Relaxed point defects in InCsO2 (R-3m)

Each is one defect in a periodic cell, named by the atoms that it adds and removes. Nearby atoms may have rearranged, and its site needn't be the most stable one. Unless it was free, the lattice is the bulk crystal's, which may come from another functional.

O in place of one In atom (Cs12In11O25, charge -1, atomic moments summing to 1.8 μB), loosely relaxed in r2SCAN:
48
Lattice="-6.8431 1.9754 -6.7014 -1.7108 -6.9141 -6.7014 -8.5539 0.9877 6.7014" pbc="T T T"
Cs -8.553 -2.981 -10.201
O -8.595 -4.956 -7.837
O -5.191 -4.959 -7.83
O -10.266 -1.994 -7.779
O -6.836 -2.034 -7.832
In -10.243 -3.953 -6.707
In -6.873 -4.012 -6.715
In -3.403 -4.029 -6.654
In -8.521 -1.011 -6.714
In -5.184 -1.185 -6.551
In -13.546 -3.816 -6.509
O -6.924 -5.935 -5.601
O -5.153 -3.083 -5.566
O -8.55 -3.012 -5.616
O -10.303 0.017 -5.572
O -3.689 -5.811 -5.51
O -11.855 -2.921 -5.526
O -15.101 -2.788 -5.469
O -6.825 -0.355 -5.499
Cs -8.514 1.018 -3.585
Cs -5.136 1.015 -3.501
Cs -8.592 -4.902 -3.428
Cs -3.47 -1.993 -3.372
Cs -10.248 -1.908 -3.375
Cs -11.988 1.026 -3.36
Cs -5.138 -4.935 -3.259
Cs -13.641 -1.961 -3.225
Cs -6.863 -1.976 -3.187
Cs -11.951 -4.953 -3.078
O -10.246 -3.631 -1.181
O -1.931 -1.186 -1.202
O -6.799 -3.961 -1.068
O -5.135 -0.973 -1.094
O -8.572 -0.935 -1.068
O -10.321 2.009 -1.053
O -13.851 2.061 -1.095
O -12.039 -0.936 -1.014
In -8.554 -2.977 0.03
In -5.102 -2.919 0.017
In -10.287 0.025 0.007
In -6.869 0.012 -0.019
In -3.411 0.005 0.009
O -10.272 -1.916 1.143
O -6.826 -1.925 1.094
O -8.6 1.015 1.122
O -12.043 1.055 1.054
Cs -8.585 -1.018 3.306
O -8.09 0.689 6.025

O in place of one In atom (Cs12In11O25, charge -3), loosely relaxed in r2SCAN:
48
Lattice="-6.8431 1.9754 -6.7014 -1.7108 -6.9141 -6.7014 -8.5539 0.9877 6.7014" pbc="T T T"
Cs -8.518 -2.936 -10.18
O -8.563 -4.981 -7.822
O -5.172 -4.949 -7.831
O -10.286 -2.061 -7.783
O -6.873 -2.058 -7.804
In -13.707 -3.987 -6.663
In -10.258 -4.008 -6.692
In -6.866 -3.993 -6.688
In -11.955 -1.011 -6.684
In -8.556 -1.023 -6.685
In -3.475 -4.004 -6.631
In -5.14 -1.005 -6.648
O -6.874 -5.943 -5.617
O -11.932 -2.981 -5.597
O -8.584 -3.036 -5.596
O -5.185 -2.998 -5.593
O -10.293 -0.046 -5.565
O -3.734 -5.767 -5.453
O -6.859 -0.354 -5.478
O -15.079 -2.821 -5.42
Cs -8.509 1.039 -3.599
Cs -5.167 1.015 -3.545
Cs -3.457 -1.998 -3.404
Cs -10.247 -1.932 -3.417
Cs -11.937 1.025 -3.416
Cs -12.04 -4.872 -3.331
Cs -5.149 -4.95 -3.233
Cs -8.566 -4.917 -3.209
Cs -6.861 -1.98 -3.235
Cs -13.673 -1.877 -3.211
O -10.409 -5.122 -1.233
O -10.233 -3.635 -1.206
O -2.089 -1.259 -1.193
O -13.3 1.712 -1.167
O -6.822 -3.959 -1.058
O -5.179 -1.016 -1.08
O -10.208 1.916 -1.059
O -11.938 -1.072 -1.001
O -8.542 -1.025 -1.043
In -10.246 -0.047 0.035
In -6.845 -0.012 0.024
In -3.38 -0.015 -0.031
In -8.473 -2.988 0.138
O -10.229 -2.017 1.146
O -6.786 -1.947 1.148
O -8.541 0.951 1.138
O -11.919 0.93 1.177
Cs -8.588 -0.818 3.848

O in place of one In atom (Cs12In11O25, charge -2, atomic moments summing to 0.9 μB), loosely relaxed in r2SCAN:
48
Lattice="-6.8431 1.9754 -6.7014 -1.7108 -6.9141 -6.7014 -8.5539 0.9877 6.7014" pbc="T T T"
Cs -8.527 -2.971 -10.186
O -8.579 -4.978 -7.829
O -5.169 -4.921 -7.84
O -10.277 -2.023 -7.789
O -6.881 -2.034 -7.824
In -13.71 -3.966 -6.662
In -10.267 -3.991 -6.714
In -6.888 -3.963 -6.71
In -11.946 -1 -6.672
In -8.555 -0.988 -6.694
In -3.556 -3.948 -6.565
In -5.17 -0.966 -6.641
O -6.886 -5.917 -5.625
O -11.928 -2.978 -5.596
O -8.6 -3.029 -5.608
O -5.224 -2.958 -5.578
O -10.292 -0.041 -5.563
O -3.75 -5.739 -5.473
O -6.873 -0.337 -5.492
O -15.073 -2.797 -5.431
Cs -8.498 1.031 -3.61
Cs -5.168 1.015 -3.51
Cs -8.539 -4.959 -3.405
Cs -12 -4.928 -3.364
Cs -3.466 -2.009 -3.381
Cs -10.234 -1.947 -3.386
Cs -11.915 0.995 -3.381
Cs -5.154 -4.946 -3.191
Cs -6.854 -1.993 -3.243
Cs -13.647 -1.911 -3.217
O -10.243 -3.869 -1.155
O -2.046 -1.155 -1.184
O -13.355 1.776 -1.157
O -10.26 -5.277 -1.075
O -6.841 -3.935 -1.056
O -5.178 -1.008 -1.077
O -10.216 1.915 -1.058
O -11.94 -1.084 -0.998
O -8.557 -1.059 -1.036
In -10.251 -0.042 0.036
In -6.843 -0.003 0.005
In -3.412 0.014 -0.023
In -8.427 -2.955 0.186
O -10.24 -2.042 1.117
O -8.543 0.946 1.127
O -6.774 -1.919 1.169
O -11.924 0.939 1.173
Cs -8.56 -0.874 3.739

Cs in place of one O atom (Cs13In12O23, charge +1), relaxed in r2SCAN:
48
Lattice="-6.8431 1.9754 -6.7014 -1.7108 -6.9141 -6.7014 -8.5539 0.9877 6.7014" pbc="T T T"
Cs -8.593 -2.839 -10.583
Cs -8.129 -4.709 -7.905
O -10.351 -2.031 -7.813
O -5.134 -4.922 -7.702
O -6.828 -1.995 -7.702
In -13.775 -3.926 -6.807
In -8.589 -1.063 -6.724
In -12 -1.004 -6.685
In -10.649 -3.818 -6.467
In -6.336 -3.653 -5.931
O -3.441 -5.932 -5.681
O -15.486 -3.015 -5.741
O -10.303 -0.022 -5.66
O -6.854 -0.015 -5.685
O -8.946 -2.935 -5.625
O -12.246 -2.904 -5.514
O -4.539 -2.62 -5.518
Cs -5.038 0.886 -3.888
Cs -8.612 0.95 -3.679
Cs -8.514 -4.919 -3.543
Cs -11.964 -4.945 -3.295
Cs -10.292 -1.965 -3.329
Cs -11.978 0.953 -3.334
Cs -5.076 -4.988 -3.195
Cs -13.775 -2.033 -3.182
Cs -3.395 -1.962 -3.155
Cs -6.853 -1.903 -3.189
O -10.276 -3.974 -1.175
O -11.922 -0.959 -1.214
O -13.709 1.972 -1.178
O -6.858 -3.963 -1.15
O -8.497 -0.988 -1.111
O -5.223 -1.036 -1.107
O -1.748 -1.013 -1.098
O -10.231 2.017 -1.117
In -8.575 -3.056 -0.103
In -11.891 -2.926 -0.104
In -10.249 0.005 -0.071
In -13.609 0.052 -0.104
In -3.501 0.004 -0.022
In -6.921 -0.406 0.243
O -8.502 1.019 0.94
O -10.151 -1.944 0.963
O -11.888 1.069 0.959
O -5.306 0.647 1.075
O -6.924 -2.246 1.191
Cs -8.548 -0.983 3.418
In -8.625 0.945 6.578

Cs in place of one O atom (Cs13In12O23, charge +3), loosely relaxed in r2SCAN:
48
Lattice="-6.8431 1.9754 -6.7014 -1.7108 -6.9141 -6.7014 -8.5539 0.9877 6.7014" pbc="T T T"
Cs -8.573 -2.832 -10.599
Cs -8.513 -4.937 -8.102
O -5.236 -4.877 -7.716
O -10.28 -2.1 -7.716
O -6.836 -2.098 -7.719
In -13.722 -3.937 -6.778
In -8.557 -1.057 -6.779
In -12 -1.006 -6.675
In -10.553 -3.803 -6.351
In -6.53 -3.768 -6.321
O -15.445 -2.991 -5.758
O -6.949 -5.864 -5.671
O -3.459 -5.901 -5.747
O -8.552 -3.082 -5.674
O -10.318 -0.03 -5.713
O -6.839 -0.043 -5.75
O -12.159 -2.902 -5.472
O -4.92 -2.836 -5.483
Cs -8.661 0.926 -3.902
Cs -5.019 0.898 -3.909
Cs -11.984 -4.948 -3.272
Cs -8.527 -4.924 -3.35
Cs -10.273 -1.963 -3.276
Cs -11.966 0.973 -3.269
Cs -5.09 -4.963 -3.221
Cs -13.761 -2.024 -3.226
Cs -3.427 -1.983 -3.216
Cs -6.843 -1.925 -3.214
O -10.274 -3.941 -1.159
O -13.681 1.96 -1.157
O -6.809 -3.937 -1.101
O -11.964 -0.986 -1.135
O -1.752 -1.012 -1.114
O -8.447 -0.937 -1.04
O -5.249 -0.943 -1.012
O -10.154 2.036 -1.044
In -8.56 -3.007 -0.077
In -11.925 -2.924 -0.073
In -13.622 0.022 -0.074
In -3.485 0.03 -0.075
In -10.213 0.025 -0.045
In -6.861 -0.332 0.359
O -10.21 -1.921 0.979
O -11.893 1.008 0.975
O -8.441 1.049 1.036
O -6.877 -2.173 1.232
Cs -8.565 -0.998 3.434
In -8.588 0.97 6.552

Cs in place of one O atom (Cs13In12O23, charge +2, atomic moments summing to 0.7 μB), loosely relaxed in r2SCAN:
48
Lattice="-6.8431 1.9754 -6.7014 -1.7108 -6.9141 -6.7014 -8.5539 0.9877 6.7014" pbc="T T T"
Cs -8.588 -2.828 -10.623
Cs -8.378 -4.842 -8.055
O -5.217 -4.863 -7.69
O -10.293 -2.081 -7.734
O -6.818 -2.097 -7.689
In -13.737 -3.937 -6.793
In -8.559 -1.063 -6.755
In -12.003 -1.005 -6.672
In -10.586 -3.814 -6.374
In -6.476 -3.74 -6.182
O -15.462 -3.002 -5.761
O -6.959 -5.916 -5.662
O -3.451 -5.915 -5.729
O -8.607 -3.062 -5.659
O -10.312 -0.027 -5.683
O -6.847 -0.033 -5.73
O -12.2 -2.898 -5.485
O -4.8 -2.772 -5.472
Cs -5.029 0.886 -3.919
Cs -8.651 0.929 -3.809
Cs -8.53 -4.927 -3.389
Cs -11.992 -4.953 -3.276
Cs -10.28 -1.972 -3.302
Cs -11.979 0.968 -3.303
Cs -5.086 -4.966 -3.211
Cs -13.77 -2.029 -3.218
Cs -3.425 -1.981 -3.179
Cs -6.841 -1.925 -3.21
O -10.278 -3.954 -1.172
O -11.952 -0.976 -1.17
O -13.691 1.959 -1.172
O -6.824 -3.945 -1.125
O -8.463 -0.957 -1.078
O -1.749 -1.014 -1.113
O -10.187 2.031 -1.08
O -5.235 -0.962 -1.032
In -8.565 -3.019 -0.093
In -11.913 -2.917 -0.087
In -13.612 0.027 -0.085
In -10.218 0.023 -0.066
In -3.487 0.031 -0.054
In -6.885 -0.352 0.331
O -10.193 -1.923 0.964
O -11.892 1.021 0.965
O -8.472 1.036 1.02
O -6.897 -2.207 1.218
Cs -8.572 -1.003 3.428
In -8.6 0.958 6.551

In in place of one O atom (Cs12In13O23, charge +1), loosely relaxed in r2SCAN:
48
Lattice="-6.8431 1.9754 -6.7014 -1.7108 -6.9141 -6.7014 -8.5539 0.9877 6.7014" pbc="T T T"
Cs -8.568 -2.893 -10.41
O -4.913 -4.986 -7.755
O -6.755 -1.964 -7.749
O -10.335 -1.79 -7.713
In -8.607 -4.281 -7.557
In -13.92 -3.963 -6.711
In -10.922 -3.922 -6.73
In -8.523 -1.009 -6.667
In -6.314 -3.916 -6.493
O -6.771 -5.941 -5.579
O -3.385 -5.947 -5.602
O -15.476 -2.97 -5.63
O -8.259 -2.987 -5.632
O -6.831 -0.012 -5.584
O -12.223 -2.929 -5.522
O -4.854 -2.918 -5.488
O -10.252 0.008 -5.54
Cs -8.537 -4.958 -3.458
Cs -5.105 0.949 -3.475
Cs -10.259 -2.011 -3.412
Cs -12.011 0.937 -3.351
Cs -8.581 0.945 -3.434
Cs -11.965 -4.973 -3.329
Cs -6.814 -1.98 -3.284
Cs -5.109 -4.962 -3.232
Cs -13.725 -2.01 -3.219
Cs -3.405 -1.959 -3.234
O -10.205 -3.976 -1.142
O -6.853 -3.961 -1.089
O -11.96 -1.026 -1.095
O -8.531 -0.991 -1.114
O -1.716 -1.019 -1.064
O -10.645 1.882 -1.118
O -13.788 1.955 -1.111
O -5.161 -0.952 -1.029
In -8.529 -2.989 -0.06
In -11.807 -2.982 -0.041
In -5.156 -2.908 0.045
In -13.646 0.03 0.02
In -10.303 -0.048 -0.011
In -3.386 -0.038 0.028
In -0.049 -0.037 -0.033
In -6.855 -0.167 0.107
O -10.185 -1.984 1.051
O -6.866 -2.037 1.131
O -8.572 0.891 1.056
O -12.003 0.982 1.123
Cs -8.559 -1.01 3.419

In in place of one O atom (Cs12In13O23, charge +3), loosely relaxed in r2SCAN:
48
Lattice="-6.8431 1.9754 -6.7014 -1.7108 -6.9141 -6.7014 -8.5539 0.9877 6.7014" pbc="T T T"
Cs -8.573 -2.92 -10.251
O -5.045 -4.89 -7.734
O -10.33 -1.987 -7.731
O -6.758 -1.931 -7.736
In -8.5 -4.901 -7.382
In -13.815 -3.932 -6.696
In -8.549 -0.996 -6.731
In -10.718 -3.752 -6.572
In -6.348 -3.668 -6.555
In -11.993 -0.995 -6.647
O -7.015 -5.796 -5.874
O -8.533 -3.171 -5.871
O -3.457 -5.916 -5.623
O -15.483 -3.01 -5.611
O -10.276 -0.005 -5.622
O -6.852 -0.036 -5.626
O -12.171 -2.888 -5.459
O -4.883 -2.818 -5.466
Cs -5.107 0.953 -3.551
Cs -8.576 0.975 -3.548
Cs -8.556 -4.936 -3.357
Cs -11.972 -4.941 -3.284
Cs -5.124 -4.942 -3.285
Cs -10.27 -1.983 -3.288
Cs -6.843 -1.968 -3.284
Cs -11.984 0.985 -3.291
Cs -13.715 -1.993 -3.236
Cs -3.412 -1.969 -3.247
O -10.264 -3.989 -1.109
O -6.846 -3.955 -1.057
O -8.563 -1.079 -1.069
O -11.946 -0.971 -1.078
O -1.739 -1.006 -1.081
O -13.719 1.995 -1.109
O -10.347 2.015 -1.069
O -5.173 -1.037 -1.033
In -8.6 -3.081 0.004
In -11.833 -2.942 0.013
In -10.263 0.002 -0.025
In -3.424 0.009 -0.03
In -0.056 -0.031 -0.025
In -13.596 0.113 0.012
In -6.897 -0.485 0.121
O -8.383 1.085 0.831
O -10.189 -1.944 1.093
O -11.91 1.038 1.091
O -6.876 -2.173 1.239
Cs -8.556 -0.984 3.419

In in place of one O atom (Cs12In13O23, charge -1), loosely relaxed in r2SCAN:
48
Lattice="-6.8431 1.9754 -6.7014 -1.7108 -6.9141 -6.7014 -8.5539 0.9877 6.7014" pbc="T T T"
Cs -8.557 -2.885 -10.238
O -4.86 -4.926 -7.796
O -10.302 -1.832 -7.776
O -6.698 -1.757 -7.792
In -8.467 -4.881 -7.618
In -13.834 -3.927 -6.766
In -10.711 -3.898 -6.814
In -6.415 -3.728 -6.662
In -11.945 -0.973 -6.685
In -8.532 -0.998 -6.682
O -3.328 -5.933 -5.582
O -15.429 -2.983 -5.598
O -12.122 -2.931 -5.597
O -6.807 0.078 -5.581
O -6.517 -5.812 -5.465
O -8.344 -2.755 -5.474
O -4.922 -2.843 -5.525
O -10.257 0.008 -5.537
Cs -8.559 -4.943 -3.721
Cs -8.619 0.947 -3.507
Cs -5.07 0.943 -3.533
Cs -10.295 -2.017 -3.401
Cs -12.027 0.988 -3.412
Cs -11.977 -4.941 -3.319
Cs -5.087 -4.912 -3.275
Cs -13.715 -1.99 -3.261
Cs -6.8 -1.965 -3.306
Cs -3.388 -1.954 -3.295
O -10.237 -4.038 -1.163
O -8.741 -1.228 -1.164
O -10.569 1.926 -1.164
O -13.751 2.037 -1.166
O -6.866 -3.967 -1.138
O -5.024 -1.095 -1.078
O -11.967 -0.987 -1.099
O -1.739 -1.007 -1.065
In -8.6 -3.105 -0.065
In -7.007 -0.415 -0.137
In -0.046 -0.029 -0.055
In -11.839 -2.978 -0.009
In -10.342 -0.04 -0.006
In -3.411 0.022 0.024
In -13.635 0.118 -0.01
O -6.889 -2.111 1.098
O -10.247 -2.041 1.102
O -12.039 1.035 1.102
O -8.849 0.859 1.194
Cs -8.558 -0.982 3.368

In in place of one O atom (Cs12In13O23, charge -3), loosely relaxed in r2SCAN:
48
Lattice="-6.8431 1.9754 -6.7014 -1.7108 -6.9141 -6.7014 -8.5539 0.9877 6.7014" pbc="T T T"
Cs -8.54 -2.852 -10.308
In -8.459 -4.932 -7.875
O -4.917 -4.991 -7.786
O -10.251 -1.83 -7.762
O -6.784 -1.763 -7.794
In -13.789 -3.948 -6.783
In -11.943 -0.984 -6.689
In -8.542 -1.004 -6.654
In -10.584 -4.023 -6.628
In -6.628 -3.826 -6.381
O -15.408 -2.971 -5.653
O -3.279 -5.92 -5.61
O -12.145 -2.958 -5.594
O -10.319 -0.039 -5.557
O -6.781 0.118 -5.611
O -4.963 -2.855 -5.511
O -6.291 -5.904 -5.196
O -8.276 -2.515 -5.202
Cs -8.499 -4.901 -3.669
Cs -8.682 0.959 -3.653
Cs -5.012 0.964 -3.661
Cs -10.306 -1.989 -3.397
Cs -12.023 0.965 -3.399
Cs -11.962 -4.921 -3.266
Cs -3.354 -1.924 -3.301
Cs -5.029 -4.883 -3.098
Cs -13.769 -2.019 -3.124
Cs -6.767 -1.854 -3.094
O -10.227 -4.014 -1.192
O -10.5 1.906 -1.15
O -13.727 2.037 -1.194
O -6.867 -3.964 -1.137
O -8.726 -1.16 -1.124
O -12.024 -1.024 -1.124
O -1.727 -0.994 -1.055
O -4.999 -1.066 -1.048
In -8.603 -3.063 -0.07
In -11.932 -3.003 -0.01
In -10.38 -0.07 -0.024
In -3.43 0.018 0.044
In -13.704 0.056 -0.019
In -7.044 -0.273 0.108
O -10.303 -2.048 1.032
O -12.056 0.985 1.011
O -6.919 -2.16 1.125
O -8.999 0.772 1.326
Cs -8.552 -0.976 3.415
In -8.571 0.979 6.624

In in place of one O atom (Cs12In13O23, charge +2, atomic moments summing to 0.8 μB), loosely relaxed in r2SCAN:
48
Lattice="-6.8431 1.9754 -6.7014 -1.7108 -6.9141 -6.7014 -8.5539 0.9877 6.7014" pbc="T T T"
Cs -8.58 -2.884 -10.678
O -4.917 -5.074 -7.809
O -7.072 -1.843 -7.84
In -8.386 -3.558 -7.706
O -10.295 -1.954 -7.729
In -13.813 -3.991 -6.694
In -12.014 -1.004 -6.659
In -5.127 -0.993 -6.666
In -8.601 -0.877 -6.575
In -6.272 -4.273 -6.405
In -10.666 -3.958 -6.44
O -3.422 -5.979 -5.658
O -15.424 -3.002 -5.682
O -8.838 -2.915 -5.591
O -6.818 -0.026 -5.577
O -4.918 -2.981 -5.543
O -12.187 -2.936 -5.499
O -10.304 -0.009 -5.548
Cs -8.52 -4.961 -3.394
Cs -6.835 -2.003 -3.382
Cs -5.149 0.977 -3.377
Cs -11.978 -4.966 -3.324
Cs -10.286 -1.967 -3.291
Cs -3.42 -1.986 -3.256
Cs -11.988 0.958 -3.299
Cs -8.538 0.988 -3.336
Cs -13.77 -1.996 -3.248
Cs -5.068 -4.983 -3.12
O -10.192 -3.986 -1.137
O -6.824 -3.981 -1.104
O -12.025 -1 -1.093
O -8.487 -0.968 -1.11
O -5.177 -0.988 -1.066
O -1.712 -1.017 -1.082
O -13.728 1.91 -1.103
O -10.378 1.946 -1.016
In -11.826 -2.979 -0.105
In -8.498 -2.993 -0.094
In -3.374 -0.126 0.006
In -10.295 -0.02 -0.016
In -6.838 -0.191 0.123
O -10.198 -1.936 0.958
O -8.489 0.972 1.006
O -6.868 -2.073 1.139
O -11.997 0.961 1.119
O -5.091 0.781 1.16
Cs -8.565 -0.989 3.379
In -8.56 0.937 6.645

In in place of one O atom (Cs12In13O23, charge +4, atomic moments summing to 0.7 μB), loosely relaxed in r2SCAN:
48
Lattice="-6.8431 1.9754 -6.7014 -1.7108 -6.9141 -6.7014 -8.5539 0.9877 6.7014" pbc="T T T"
Cs -8.566 -2.943 -10.086
O -4.988 -4.964 -7.85
O -10.298 -1.993 -7.784
O -6.797 -1.867 -7.836
In -10.839 -3.783 -6.866
In -6.178 -3.589 -6.898
In -13.851 -3.935 -6.654
In -11.986 -0.986 -6.674
In -8.544 -0.954 -6.718
In -6.912 1.934 -6.678
In -8.426 -4.846 -6.33
O -10.286 -0.004 -5.657
O -3.443 -5.916 -5.611
O -6.769 -5.812 -5.642
O -15.492 -3.016 -5.552
O -12.141 -2.923 -5.561
O -8.476 -2.941 -5.622
O -6.847 -0.026 -5.611
O -4.89 -2.826 -5.538
Cs -5.142 -4.936 -3.457
Cs -6.846 -1.994 -3.463
Cs -8.594 0.965 -3.451
Cs -11.945 -4.95 -3.372
Cs -13.688 -1.973 -3.4
Cs -10.285 -1.985 -3.375
Cs -11.994 0.982 -3.382
Cs -5.119 0.973 -3.387
Cs -3.392 -1.959 -3.282
Cs -8.54 -4.929 -3.026
O -8.695 -1.092 -1.17
O -10.42 1.904 -1.167
O -10.254 -4.005 -1.072
O -12.017 -1.014 -1.093
O -5.169 -0.993 -1.08
O -1.731 -1.004 -1.085
O -13.727 2.001 -1.071
O -6.845 -3.955 -1.037
In -6.993 -0.566 -0.167
In -10.362 -0.056 -0.061
In -8.617 -3.11 0.047
In -11.793 -2.971 0.02
In -3.381 -0.006 -0.021
In -13.605 0.149 0.022
O -8.449 1.039 0.898
O -6.892 -2.125 1.139
O -10.186 -1.952 1.101
O -11.919 1.042 1.1
Cs -8.552 -0.962 3.339

In in place of one O atom (Cs12In13O23, charge -2, atomic moments summing to 0.6 μB), loosely relaxed in r2SCAN:
48
Lattice="-6.8431 1.9754 -6.7014 -1.7108 -6.9141 -6.7014 -8.5539 0.9877 6.7014" pbc="T T T"
Cs -8.547 -2.879 -10.294
O -4.901 -4.962 -7.771
In -8.465 -4.898 -7.779
O -6.749 -1.762 -7.774
O -10.273 -1.826 -7.744
In -13.807 -3.942 -6.767
In -10.641 -3.978 -6.698
In -11.942 -0.975 -6.673
In -8.533 -0.997 -6.655
In -6.55 -3.776 -6.466
O -3.307 -5.929 -5.586
O -15.415 -2.973 -5.629
O -12.129 -2.954 -5.588
O -6.793 0.104 -5.588
O -4.944 -2.847 -5.507
O -10.289 -0.013 -5.531
O -6.401 -5.842 -5.305
O -8.268 -2.619 -5.307
Cs -8.526 -4.921 -3.702
Cs -8.645 0.943 -3.586
Cs -5.053 0.957 -3.608
Cs -10.299 -2.012 -3.393
Cs -12.028 0.978 -3.395
Cs -11.965 -4.937 -3.274
Cs -3.37 -1.942 -3.271
Cs -5.055 -4.91 -3.153
Cs -13.748 -2.01 -3.15
Cs -6.783 -1.918 -3.155
O -10.236 -4.021 -1.166
O -13.735 2.034 -1.168
O -6.862 -3.965 -1.118
O -8.745 -1.191 -1.137
O -12.004 -1.008 -1.107
O -10.534 1.905 -1.143
O -5.008 -1.077 -1.038
O -1.727 -0.995 -1.05
In -8.605 -3.076 -0.062
In -11.903 -2.992 -0.001
In -7.044 -0.325 0.004
In -10.371 -0.062 -0.002
In -3.423 0.027 0.048
In -13.677 0.08 -0.006
O -6.912 -2.12 1.117
O -10.284 -2.042 1.068
O -12.045 1.005 1.062
O -8.917 0.801 1.269
Cs -8.554 -0.976 3.413
In -8.582 0.974 6.644

In in place of one Cs atom (Cs11In13O24, charge +2), loosely relaxed in r2SCAN:
48
Lattice="-6.8431 1.9754 -6.7014 -1.7108 -6.9141 -6.7014 -8.5539 0.9877 6.7014" pbc="T T T"
Cs -8.605 -3.013 -10.09
O -8.588 -4.961 -7.62
O -5.281 -4.969 -7.606
O -6.942 -2.092 -7.608
O -10.133 -1.991 -7.632
In -13.644 -3.885 -6.843
In -8.495 -0.836 -6.787
In -3.607 -3.926 -6.602
In -5.203 -1.157 -6.605
In -11.911 -0.95 -6.647
In -10.257 -3.966 -6.542
In -6.962 -4.02 -6.479
O -3.246 -5.891 -5.857
O -6.726 0.133 -5.854
O -15.385 -2.955 -5.822
O -11.987 -2.941 -5.615
O -10.113 0.087 -5.646
O -5.204 -3.001 -5.451
O -7.193 -5.78 -5.077
O -8.603 -3.334 -5.079
In -8.708 -5.025 -3.63
Cs -12.061 -4.927 -3.401
Cs -13.744 -2.008 -3.38
Cs -10.329 -1.929 -3.365
Cs -11.972 0.908 -3.369
Cs -5.188 0.968 -3.381
Cs -3.472 -2.001 -3.306
Cs -8.556 0.986 -3.323
Cs -5.189 -4.985 -3.214
Cs -6.914 -1.999 -3.216
O -9.756 -4.081 -1.798
O -1.636 -0.95 -1.246
O -6.685 -3.862 -1.123
O -12.145 -1.087 -1.069
O -8.578 -0.878 -0.964
O -10.176 1.896 -0.962
O -5.076 -0.868 -0.931
In -10.102 -5.834 -0.344
In -8.476 -2.962 -0.142
In -10.406 -0.082 -0.071
In -3.256 -0.03 -0.088
In -6.853 0.013 0.159
O -10.324 -2.083 0.918
O -12.099 0.994 0.915
O -6.83 -1.995 1.085
O -8.373 1.093 1.53
Cs -8.577 -1.066 3.303
O -6.699 0.497 4.912

In in place of one Cs atom (Cs11In13O24, charge +3, atomic moments summing to 0.9 μB), relaxed in r2SCAN:
48
Lattice="-6.8431 1.9754 -6.7014 -1.7108 -6.9141 -6.7014 -8.5539 0.9877 6.7014" pbc="T T T"
Cs -8.614 -3.006 -10.067
O -8.587 -4.959 -7.66
O -5.257 -4.963 -7.616
O -6.926 -2.074 -7.617
O -10.142 -1.979 -7.637
In -13.597 -3.849 -6.772
In -8.506 -0.861 -6.758
In -10.264 -3.951 -6.598
In -3.624 -3.915 -6.556
In -5.202 -1.18 -6.557
In -11.889 -0.939 -6.602
In -6.949 -4.012 -6.544
O -15.415 -2.972 -5.852
O -3.266 -5.89 -5.819
O -6.734 0.115 -5.817
O -11.96 -2.943 -5.574
O -10.13 0.078 -5.603
O -5.219 -3.012 -5.426
O -7.158 -5.796 -5.167
O -8.602 -3.295 -5.168
In -8.699 -5.02 -3.867
Cs -12.061 -4.951 -3.401
Cs -5.198 0.959 -3.362
Cs -13.752 -2.015 -3.333
Cs -10.325 -1.975 -3.32
Cs -3.483 -2.013 -3.259
Cs -12.004 0.936 -3.325
Cs -8.568 0.98 -3.32
Cs -5.222 -4.985 -3.193
Cs -6.929 -2.03 -3.195
O -9.599 -4.238 -1.917
O -1.632 -0.946 -1.197
O -6.66 -3.848 -1.043
O -12.141 -1.084 -1.049
O -8.574 -0.905 -0.976
O -10.2 1.912 -0.974
O -5.071 -0.883 -0.937
In -10.178 -5.878 -0.231
In -8.417 -2.938 -0.07
In -10.393 -0.075 -0.067
In -3.284 -0.025 -0.06
In -6.842 0.001 0.103
O -10.299 -2.106 0.898
O -12.107 1.024 0.897
O -6.816 -1.969 1.126
O -8.405 1.075 1.43
Cs -8.605 -1.056 3.301
O -6.758 0.713 4.789

In in place of one Cs atom (Cs11In13O24, charge +1, atomic moments summing to 0.7 μB), loosely relaxed in r2SCAN:
48
Lattice="-6.8431 1.9754 -6.7014 -1.7108 -6.9141 -6.7014 -8.5539 0.9877 6.7014" pbc="T T T"
Cs -8.57 -2.945 -10.092
O -5.152 -4.989 -7.764
O -8.552 -4.939 -7.794
O -6.895 -1.97 -7.763
O -10.218 -1.956 -7.745
In -10.314 -3.923 -6.798
In -6.791 -3.923 -6.812
In -3.431 -3.96 -6.665
In -13.704 -3.945 -6.692
In -5.144 -0.992 -6.665
In -8.547 -0.931 -6.705
In -11.968 -0.985 -6.646
O -3.447 -5.933 -5.6
O -15.398 -2.963 -5.588
O -11.949 -2.977 -5.619
O -5.161 -2.979 -5.612
O -10.25 0.008 -5.594
O -6.863 -0.018 -5.601
O -6.979 -5.84 -5.528
O -8.548 -3.122 -5.529
In -8.544 -4.932 -4.417
Cs -13.674 -1.967 -3.4
Cs -3.419 -1.984 -3.368
Cs -8.552 0.989 -3.393
Cs -5.129 0.972 -3.392
Cs -11.904 -4.929 -3.27
Cs -5.187 -4.934 -3.26
Cs -6.871 -2.026 -3.257
Cs -12.003 1.026 -3.251
Cs -10.244 -2.018 -3.25
O -12.017 -1.013 -1.07
O -1.694 -0.98 -1.089
O -10.279 -3.934 -1.037
O -6.819 -3.939 -1.039
O -5.089 -0.961 -1.044
O -8.591 -0.948 -1.042
O -10.249 1.922 -1.044
O -13.678 1.953 -1.039
In -6.841 -0.057 -0.095
In -10.234 -5.91 -0.014
In -8.556 -2.982 0.008
In -10.329 -0.037 0.007
In -3.366 -0.025 -0.004
O -10.26 -1.949 1.108
O -6.841 -1.945 1.082
O -11.951 0.979 1.109
O -8.397 1.079 1.175
Cs -8.51 -0.935 3.432
